Relaxed structures: amorphous Ta36Hf22Zr22Ti20 oxide

A learned potential made each cell by melting and quenching, and DFT then relaxed it at 0 K.

A cell of the glass, with its volume free (Hf7O70Ta12Ti6Zr7), relaxed in r2SCAN+rVV10:
102
Lattice="11.0422 0 0 0 11.0422 0 0 0 11.0422" pbc="T T T"
O 0.582 9.115 0.223
O 5.307 1.271 0.407
O 5.27 9.63 0.43
O 6.956 3.183 0.635
Ta 10.142 8.045 0.611
O 6.354 6.916 0.709
O 9.379 1.58 0.818
Hf 1.814 10.581 0.98
O 3.245 2.809 1.297
Ta 5.166 3.266 1.305
O 10.414 6.373 1.333
O 7.584 10.806 1.388
O 0.936 4.138 1.546
O 9.372 3.908 1.624
Zr 5.569 0.062 2.047
O 3.589 10.721 2.137
O 5.487 4.844 2.236
O 9.412 8.801 2.186
O 3.131 7.155 2.26
Ti 1.917 2.865 2.472
O 1.414 1.045 2.576
Ta 6.393 6.589 2.613
Ti 9.539 2.064 2.694
O 1.471 9.335 2.705
O 5.346 2.045 2.847
O 6.702 8.592 2.786
Zr 10.04 5.265 2.988
O 8.078 6.002 3.126
Ta 8.111 9.791 3.203
O 7.999 2.494 3.301
Ti 2.102 7.683 3.425
O 9.521 0.317 3.482
O 10.657 3.252 3.734
O 0.628 6.402 3.652
O 6.685 0.084 3.83
O 2.776 3.468 3.909
Zr 2.463 10.764 3.913
O 5.247 6.834 4.056
Hf 6.51 2.128 4.596
O 3.118 8.945 4.795
O 8.725 9.294 4.892
O 5.361 3.763 5.1
O 3.712 0.67 5.191
O 10.017 5.332 5.208
O 2.639 6.302 5.246
O 0.987 10.723 5.21
Zr 3.447 4.401 5.503
Zr 9.984 10.745 5.517
Ta 0.668 6.231 5.704
Hf 4.553 7.682 5.731
O 0.623 8.098 5.727
O 7.739 3.362 5.779
Ti 10.525 3.54 5.76
O 10.241 1.724 5.937
O 1.185 4.213 5.955
O 6.026 8.851 6.154
O 5.98 1.371 6.408
O 5.088 5.837 6.444
Ta 6.626 4.637 6.638
Zr 1.716 9.48 6.811
Ta 4.219 1.087 6.935
O 8.447 0.211 6.961
O 3.533 2.97 7.009
O 7.969 5.734 7.321
O 3.188 7.98 7.328
O 10.87 10.172 7.288
O 9.822 3.7 7.528
O 0.279 6.183 7.614
Hf 7.008 9.793 7.565
O 2.479 0.201 7.689
O 8.585 8.639 7.843
O 4.986 10.628 7.914
Hf 9.618 1.616 7.969
O 5.875 3.829 8.158
O 3.214 5.372 8.275
O 0.523 1.75 8.354
Hf 9.554 5.543 8.581
O 1.142 8.529 8.663
Ta 4.086 3.81 8.918
Ta 2.403 7.075 8.925
Hf 10.129 9.117 8.872
O 4.067 1.746 9.052
O 6.129 8.625 9.142
O 9.895 0.066 9.417
Ta 1.973 1.32 9.375
O 7.037 0.014 9.506
O 8.476 2.131 9.59
O 2.225 3.28 9.724
O 9.957 7.226 9.826
Zr 4.988 10.984 9.937
O 8.154 5.034 9.977
O 10.499 4.161 10.07
O 3.69 7.637 10.101
O 1.503 6.046 10.296
O 2.94 10.725 10.312
O 4.659 4.182 10.62
Ti 5.448 8.018 10.63
Ta 8.471 0.24 10.735
O 8.933 9.354 10.705
Ti 1.074 4.395 10.791
Ta 8.633 3.537 10.949
O 1.015 1.082 10.974

A cell of the glass, with its volume free (Hf7O67Ta10Ti7Zr7), relaxed in r2SCAN+rVV10:
98
Lattice="10.8107 0 0 0 10.8107 0 0 0 10.8107" pbc="T T T"
O 7.008 3.417 0.016
Ta 6.108 5.185 0.011
Ta 4.199 8.496 0.185
O 4.694 1.621 0.294
Ti 6.505 1.746 0.295
O 5.754 9.504 0.42
O 7.978 6.195 0.59
O 9.967 2.318 0.708
O 1.115 4.431 0.724
O 5.24 6.816 0.684
O 7.724 0.575 1.153
O 2.4 1.944 1.226
O 0.294 9.681 1.299
O 3.632 4.825 1.441
Zr 0.43 1.084 1.506
O 8.483 8.76 1.479
O 3.521 8.131 1.903
Ti 4.099 1.895 2.22
O 6.269 5.04 2.155
O 6.155 2.161 2.358
Zr 1.847 4.016 2.533
Zr 7.84 6.729 2.465
Hf 4.325 6.416 2.622
O 3.752 0.252 2.84
Ta 9.956 9.169 2.802
O 9.801 0.314 2.933
O 9.831 7.175 2.957
O 6.211 7.635 3.146
Zr 7.701 0.683 3.18
O 0.769 2.214 3.237
O 2.339 5.939 3.256
O 3.504 3.026 3.405
Ti 6.96 3.752 3.424
O 0.15 4.609 3.69
O 8.401 2.482 3.796
O 8.266 9.489 3.942
O 8.035 5.272 3.966
Zr 0.662 6.58 4.207
O 0.474 8.779 4.241
O 6.081 0.04 4.272
O 4.687 5.816 4.509
Ti 4.059 10.548 4.547
Zr 10.44 2.939 4.742
O 4.42 8.865 4.658
O 5.991 3.517 4.842
Hf 6.464 8.85 4.772
O 2.236 10.444 5.469
O 10.358 6.261 5.756
O 1.976 7.261 5.813
O 7.213 7.349 5.812
O 1.089 3.476 6.02
Ta 5.049 4.819 6.006
Hf 8.511 5.747 5.995
O 8.911 3.753 6.142
O 4.511 0.59 6.24
Ta 1.214 8.884 6.267
O 9.977 1.456 6.361
O 10.044 9.219 6.467
O 3.75 3.718 6.758
O 6.667 5.161 6.909
O 6.133 9.371 6.953
Ti 8.231 2.344 7.134
O 4.488 6.462 7.103
Ti 3.018 0.098 7.216
O 7.971 0.31 7.222
O 6.39 2.168 7.253
O 3.111 9.026 7.285
Ta 9.856 10.716 7.524
Ta 2.016 3.539 7.642
Ta 5.992 0.349 7.715
O 8.695 6.707 7.793
Zr 6.394 7.297 7.806
O 2.336 1.618 7.885
O 0.977 10.398 7.853
Ta 3.027 7.261 8.19
O 1.16 8.007 8.213
O 2.232 5.396 8.292
O 4.302 0.29 8.71
O 0.416 3.214 8.692
O 8.721 2.444 8.818
O 4.71 7.97 9.046
O 6.913 5.899 9.289
O 7.511 8.298 9.353
O 9.571 10.252 9.39
O 6.764 0.528 9.564
O 2.805 3.189 9.592
Ta 8.883 6.696 9.675
O 4.658 4.833 9.784
O 9.664 5.009 9.822
Ti 9.984 3.255 9.932
Hf 0.727 9.394 9.926
Hf 2.911 1.269 10.056
O 2.736 7.069 10.156
O 10.249 7.831 10.241
O 0.988 0.655 10.32
O 2.774 9.718 10.38
Hf 2.696 5.004 10.458
Hf 7.709 9.738 10.662

A cell of the glass, with its volume free (Hf7O70Ta12Ti6Zr7), relaxed in r2SCAN+rVV10:
102
Lattice="10.8479 0 0 0 10.8479 0 0 0 10.8479" pbc="T T T"
O 8.687 8.354 0.058
Ta 2.158 7.734 0.277
O 7.117 10.787 0.259
Ta 5.281 10.169 0.395
O 1.793 1.041 0.555
Zr 4.252 4.664 0.742
O 5.657 6.529 0.877
Hf 9.457 6.626 0.87
O 1.443 9.449 0.981
O 10.01 10.582 1.139
O 2.436 3.683 1.154
O 6.178 3.778 1.178
O 2.887 6.316 1.203
O 3.813 8.846 1.304
O 8.141 5.15 1.505
O 4.273 0.516 1.622
Hf 8.278 9.721 1.638
Ta 0.644 4.185 1.826
O 6.254 9.085 2.022
O 10.846 5.887 2.109
Ta 2.609 10.724 2.161
Ti 5.112 7.651 2.296
O 10.335 2.973 2.599
O 8.87 7.873 2.582
O 4.634 4.951 2.752
Hf 6.698 4.719 3
O 8.533 0.076 3.206
O 1.696 1.183 3.254
O 1.649 3.886 3.475
O 6.519 6.858 3.563
O 3.196 10.156 3.85
O 4.171 7.363 3.926
O 6.607 3.142 4.147
O 8.45 5.262 4.076
Ti 0.321 2.844 4.328
Zr 3.265 4.886 4.284
O 1.768 6.336 4.284
Ta 8.416 7.073 4.32
O 3.78 2.837 4.739
Ta 8.79 0.252 5.01
Hf 2.836 0.951 5.042
O 9.5 2.08 4.995
O 8.738 9.075 5.115
O 10.741 4.35 5.312
O 5.097 5.178 5.35
O 10.023 6.952 5.401
O 7.097 0.564 5.55
Ta 5.196 7.141 5.543
O 5.874 8.954 5.612
O 1.195 1.991 5.787
Zr 5.567 2.844 5.784
Ti 0.963 6.114 5.789
O 4.625 0.884 6.015
O 7.255 6.823 5.998
O 1.123 8.285 6.122
O 2.41 4.813 6.158
Ti 10.239 8.711 6.296
O 10.327 10.621 6.294
Zr 9.336 3.478 6.626
O 3.55 7.297 6.566
O 2.163 10.714 6.659
O 7.272 3.963 6.801
Ta 5.819 10.395 6.859
O 4.496 3.65 7.52
Hf 0.749 1.079 7.594
O 9.097 1.714 7.633
O 9.254 5.42 7.606
Ta 7.355 5.72 7.612
Zr 2.474 8.882 7.601
O 6.249 1.4 7.699
O 5.424 6.366 7.696
O 4.358 9.633 7.686
Hf 3.41 5.409 7.832
O 1.315 6.351 7.788
O 0.069 3.468 7.884
O 9.76 8.274 7.982
O 7.271 10.038 8.18
O 2.558 1.821 8.556
Hf 4.677 2.092 8.829
O 7.427 7.348 8.821
O 1.117 10.018 8.908
Zr 0.142 5.155 8.998
Ti 8.489 8.898 9.075
Zr 7.883 1.186 9.151
O 2.155 4.431 9.209
O 6.824 5.09 9.431
O 2.873 7.93 9.454
O 9.423 10.528 9.509
O 0.312 1.594 9.589
O 6.497 2.634 9.742
O 4.679 0.284 9.81
O 4.291 5.675 9.779
Ti 5.736 6.875 9.767
O 5.512 8.605 10.122
Ta 1.951 2.73 10.225
O 9.241 5.308 10.205
O 3.95 2.919 10.461
Ta 0.317 10.771 10.54
O 8.785 2.491 10.55
O 0.455 6.999 10.615
O 0.355 3.834 10.78
Ta 7.68 3.958 10.758

A cell of the glass, with its volume free (Hf7O70Ta12Ti6Zr7), relaxed in r2SCAN+rVV10:
102
Lattice="10.6845 0 0 0 10.6845 0 0 0 10.6845" pbc="T T T"
Hf 9.878 0.869 0.027
Ti 1.301 6.535 0.38
O 4.711 6.986 0.355
O 5.699 10.3 0.368
O 8.694 9.71 0.795
O 1.91 3.297 0.979
Ti 6.357 6.471 0.982
O 0.766 10.131 0.982
O 10.605 5.631 1.314
O 8.338 7.096 1.301
O 3.55 9.663 1.293
Zr 0.134 3.614 1.594
O 8.416 3.918 1.605
O 2.705 6.035 1.617
Zr 3.578 4.058 1.776
Hf 4.608 0.71 1.961
O 10.137 1.655 1.993
O 6.344 2.019 2.106
O 5.815 4.94 2.257
Hf 7.625 8.994 2.383
O 0.99 7.656 2.529
Hf 1.874 9.475 2.538
O 3.81 2.341 2.657
O 6.144 7.461 2.671
Zr 9.506 6.388 2.933
Ta 7.179 3.417 2.994
O 5.835 10.038 3.091
Ti 2.365 6.489 3.349
O 8.41 10.618 3.289
O 2.005 4.469 3.398
O 10.204 4.484 3.581
O 3.328 8.083 3.556
O 8.851 8.09 3.627
O 3.368 10.663 3.588
O 0.765 0.061 3.708
Ta 9.731 0.992 3.833
O 7.78 5.466 3.774
O 4.047 5.524 4.076
Ta 5.965 6.076 4.089
O 8.517 2.575 4.183
Ti 4.702 9.202 4.24
O 5.909 3.781 4.477
O 0.904 6.468 4.777
O 0.874 2.339 4.869
Ta 0.864 4.242 4.93
O 5.772 7.92 5.045
Hf 2.312 0.849 5.168
O 3.706 2.335 5.375
O 1.901 9.484 5.538
O 9.531 0.696 5.747
Ta 4.36 4.052 5.674
O 4.548 10.179 5.872
O 5.728 5.779 5.981
O 2.421 4.593 6.16
Ta 1.037 7.874 6.223
O 10.13 4.214 6.315
O 7.15 9.632 6.348
O 6.931 1.846 6.358
O 10.054 8.685 6.427
O 8.272 6.561 6.545
Zr 8.811 2.511 6.623
O 2.929 7.52 6.679
Ti 6.069 0.388 6.888
Hf 6.534 7.566 7.043
O 2.394 0.674 7.216
O 4.868 3.802 7.43
O 0.566 6.266 7.433
Zr 3.306 9.348 7.38
Zr 8.933 10.112 7.412
Ta 9.396 5.675 7.667
O 1.316 8.868 8.032
O 9.352 1.386 8.124
O 8.524 4.013 8.148
O 4.721 1 8.187
Ti 2.119 5.018 8.165
O 7.081 0.169 8.449
O 8.021 8.414 8.408
O 5.022 8.647 8.438
O 6.199 6.263 8.454
O 2.391 3.189 8.573
O 3.612 5.743 8.577
Ta 2.878 1.456 9.026
Ta 5.286 4.769 9.106
O 6.364 3.091 9.308
O 9.066 6.28 9.404
O 9.872 9.814 9.366
O 3.151 9.996 9.421
O 1.159 0.788 9.653
O 1.235 5.369 9.741
Hf 6.081 1.18 9.814
Ta 1.215 9.379 9.87
Zr 8.192 3.608 10.203
Ta 8.708 8.181 10.17
O 10.134 2.946 10.445
O 2.474 7.965 10.44
Ta 4.606 8.771 10.411
O 6.839 5.149 10.519
O 0.023 7.864 10.5
O 4.065 1.558 10.611
O 7.971 1.578 10.591
O 4.33 4.299 10.645
O 6.714 8.151 10.656

A cell of the glass, with its volume free (Hf7O70Ta12Ti6Zr7), relaxed in r2SCAN+rVV10:
102
Lattice="10.7973 0 0 0 10.7973 0 0 0 10.7973" pbc="T T T"
O 3.456 10.037 0.033
Ta 7.821 0.372 0.28
Ta 10.246 9.113 0.29
Zr 1.29 5.927 0.449
Hf 10.775 2.169 0.547
O 7.489 5.339 0.544
O 3.552 2.181 0.728
O 6.865 9.435 0.718
O 9.703 0.253 0.976
O 1.445 0.819 0.987
O 2.961 4.907 1.332
Ta 2.838 8.802 1.31
O 6.95 1.465 1.529
O 5.326 3.962 1.645
O 0.839 8.433 1.57
O 9.478 3.24 1.738
O 5.461 6.632 1.766
O 9.137 8.474 1.826
O 4.663 8.848 2.018
Ti 6.53 8.214 2.055
O 1.126 3.028 2.158
O 0.175 5.746 2.177
Ti 6.825 5.279 2.26
O 2.807 7.101 2.401
O 4.683 0.737 2.563
Hf 2.502 1.384 2.66
Ta 5.685 2.347 2.711
Ti 3.926 5.744 2.726
O 2.606 10.044 2.752
O 7.663 6.741 3.007
O 7.319 3.622 3.094
Ta 10.515 3.999 3.069
Zr 10.279 7.611 3.194
O 6.443 9.368 3.491
O 3.642 2.985 3.595
O 5.494 5.332 3.777
Ta 4.452 9.859 3.758
O 0.838 1.217 3.893
O 0.304 9.238 4.091
O 9.767 5.643 4.276
O 6.26 1.91 4.476
O 9.478 3.056 4.538
O 3.841 8.154 4.494
O 3.38 0.515 4.565
O 1.083 4.018 4.596
Ta 10.555 0.035 4.816
O 8.666 0.147 4.77
O 3.333 5.599 4.77
O 8.913 8.174 4.787
Ti 7.7 3.063 4.863
Ti 8.253 6.498 5.2
Ta 2.873 3.617 5.292
O 7.34 4.739 5.424
O 1.003 6.882 5.408
Zr 7.333 9.475 5.408
O 5.216 10.059 5.588
O 6.658 7.334 5.689
Zr 5.415 5.645 5.777
Ta 2.713 7.503 5.892
O 4.646 3.712 6.162
Zr 0.122 5.179 6.151
O 2.466 9.437 6.179
O 2.624 2.02 6.314
Ta 3.617 0.334 6.494
O 0.14 0.034 6.635
O 9.151 6.133 6.754
O 2.04 4.558 6.853
O 4.101 6.676 6.979
O 7.507 2.57 7.154
O 7.503 9.641 7.312
O 5.075 1.087 7.375
O 10.48 3.243 7.441
O 6.105 5.008 7.741
Hf 5.449 2.947 7.888
O 2.107 7.739 7.856
O 10.192 8.31 7.868
Zr 1.05 9.514 7.907
O 2.708 0.062 8.218
O 0.293 5.622 8.233
Ta 8.908 2.87 8.362
Ti 9.703 6.805 8.587
Hf 1.469 3.79 8.697
O 3.534 2.841 8.973
O 8.587 4.56 8.977
Hf 3.68 7.024 9.003
O 5.015 8.454 8.988
O 7.698 7.107 9.082
Zr 6.846 9.156 9.06
O 1.005 1.955 9.514
O 6.752 0.401 9.562
O 2.681 5.167 9.608
Ta 6.836 5.428 9.551
O 6.025 3.477 9.768
O 0.793 9.854 9.899
O 8.989 1.873 9.978
O 8.75 9.539 9.98
Hf 2.692 0.922 10.12
O 5.059 5.883 10.09
O 10.406 7.219 10.363
O 0.47 4.18 10.511
O 2.53 7.513 10.596
Hf 4.141 3.945 10.712

A cell of the glass, with its volume free (Hf7O67Ta10Ti7Zr7), relaxed in r2SCAN+rVV10:
98
Lattice="10.6877 0 0 0 10.6877 0 0 0 10.6877" pbc="T T T"
Ti 2.542 0.049 0.029
O 5.274 6.253 0.034
Zr 3.227 5.71 0.132
O 8.891 5.691 0.584
O 5.974 9.138 0.635
Hf 10.159 9.222 0.843
Hf 10.221 1.713 0.881
O 6.67 3.507 0.872
Hf 7.039 7.463 1.136
O 10.299 3.735 1.353
O 3.058 7.52 1.5
Ti 4.287 8.891 1.473
O 5.204 1.65 1.619
O 8.539 8.546 1.731
O 3.059 10.503 1.719
O 8.34 1.491 1.915
O 0.116 0.182 2.093
O 2.61 5.175 2.091
Ta 9.098 4.975 2.337
O 0.642 8.44 2.295
Ta 6.928 2.456 2.481
O 5.485 7.529 2.638
O 7.5 6.067 2.66
Hf 1.596 6.798 2.888
O 2.867 2.611 3.059
O 5.139 4.57 3.136
O 10.437 5.96 3.064
O 4.852 9.795 3.122
Zr 3.977 0.976 3.374
O 8.153 3.683 3.398
Ti 3.263 4.207 3.603
Hf 0.54 9.796 3.875
O 5.993 1.641 3.982
Ta 6.055 5.978 3.999
O 2.357 10.64 4.24
O 9.333 0.018 4.463
O 1.703 4.946 4.516
Ti 5.387 8.701 4.46
O 7.065 7.773 4.617
O 1.703 7.852 4.572
O 9.947 8.226 4.705
O 4.638 6.909 4.975
Ti 8.357 9.12 4.974
O 0.657 2.204 5.146
O 6.597 10.113 5.09
O 3.991 4.023 5.367
O 4.127 1.091 5.503
O 6.813 5.205 5.536
O 4.086 9.176 5.77
Ta 0.693 3.914 5.872
O 10.12 5.547 5.88
Ti 0.393 7.15 5.893
O 0.73 10.273 5.974
Ta 6.063 1.002 6.053
Zr 9.881 1.06 6.205
O 6.519 2.862 6.182
Ta 2.627 10.574 6.324
O 9.56 3.188 6.548
O 8.565 9.338 6.692
Ta 5.158 4.046 6.799
O 1.829 6.702 6.944
Zr 8.345 4.78 6.996
Zr 3.716 7.538 7.001
O 7.854 1.093 7.11
O 1.66 3.724 7.388
O 5.266 0.21 7.545
O 4.684 5.796 7.478
O 7.799 6.798 7.471
O 10.426 7.909 7.465
O 2.305 1.145 7.622
O 2.478 9.126 7.699
O 4.339 2.95 7.987
O 10.106 0.661 8.127
O 6.759 4.521 8.249
O 5.295 8.207 8.275
Ta 8.602 8.287 8.348
O 9.712 5.162 8.599
Hf 6.084 6.391 8.889
Ta 8.478 1.052 9.044
Zr 2.569 2.671 9.023
Hf 1.226 7.918 8.957
O 7.608 9.838 8.991
O 2.952 6.876 9.211
Zr 5.472 10.098 9.373
O 6.571 1.359 9.728
O 7.508 7.427 9.846
O 9.898 8.238 9.753
O 3.938 1.134 9.927
O 9.253 2.62 9.878
O 1.524 4.185 9.992
Ta 10.456 4.918 10.25
O 3.802 9.341 10.315
O 1.256 9.441 10.304
O 4.01 3.782 10.39
O 1.363 1.557 10.52
O 9.342 0.164 10.591
O 0.808 6.473 10.625
Ti 5.362 2.512 10.683
